Relaxed surfaces of HfSbCo (F-43m)

Miller indices refer to the conventional cell with roughly a = 6.0 Å. A slab's termination, or an adsorbate's site, needn't be the most stable one. Unless it was free, the lattice is the bulk crystal's, which may come from another functional.

A (210) slab (20 Co, 20 Hf and 20 Sb atoms), relaxed in r2SCAN:
60
Lattice="6.0283 0 0 0 13.4797 0 0 0 28.4797" pbc="T T F"
Co 4.502 1.872 7.709
Sb 2.87 13.388 7.992
Sb 5.922 6.706 8.068
Hf 5.923 0.074 8.342
Hf 2.95 6.819 8.359
Co 1.578 4.826 8.967
Co 4.527 11.496 8.985
Hf 3.067 2.633 9.531
Sb 0.058 2.801 9.45
Hf 0.019 9.369 9.526
Sb 3.009 9.486 9.457
Co 1.469 0.676 10.222
Co 4.484 7.425 10.232
Hf 3.061 12.155 10.832
Hf 0.038 5.415 10.85
Sb 3.062 5.364 10.906
Sb 0.044 12.096 10.895
Co 4.535 3.37 11.547
Co 1.495 10.094 11.533
Sb 3.023 1.35 12.225
Hf 0.004 1.358 12.191
Sb 0.007 8.089 12.229
Hf 3.015 8.097 12.216
Co 1.53 6.073 12.891
Co 4.538 12.806 12.894
Sb 0.02 4.045 13.559
Hf 3.031 4.042 13.572
Hf 0.011 10.782 13.574
Sb 3.026 10.785 13.561
Co 1.518 2.021 14.239
Co 4.532 8.763 14.241
Hf 3.025 0.001 14.906
Hf 0.017 6.742 14.908
Sb 3.034 6.739 14.921
Sb 0.012 13.478 14.918
Co 4.544 4.711 15.588
Co 1.524 11.457 15.586
Hf 0.001 2.686 16.264
Sb 3.022 2.695 16.251
Sb 0.009 9.434 16.254
Hf 3.018 9.426 16.289
Co 4.509 0.69 16.947
Co 1.521 7.414 16.933
Sb 0.048 5.42 17.574
Hf 3.052 5.369 17.629
Hf 0.047 12.109 17.647
Sb 3.058 12.168 17.585
Co 1.47 3.359 18.247
Co 4.483 10.108 18.258
Hf 0.052 8.15 18.949
Sb 6.023 1.297 19.023
Hf 3.033 1.414 18.954
Sb 3.072 7.982 19.029
Co 4.592 5.958 19.513
Co 1.513 12.768 19.495
Hf 5.964 3.965 20.121
Hf 2.909 10.71 20.138
Sb 2.907 4.078 20.412
Sb 5.884 10.875 20.488
Co 1.488 8.912 20.771
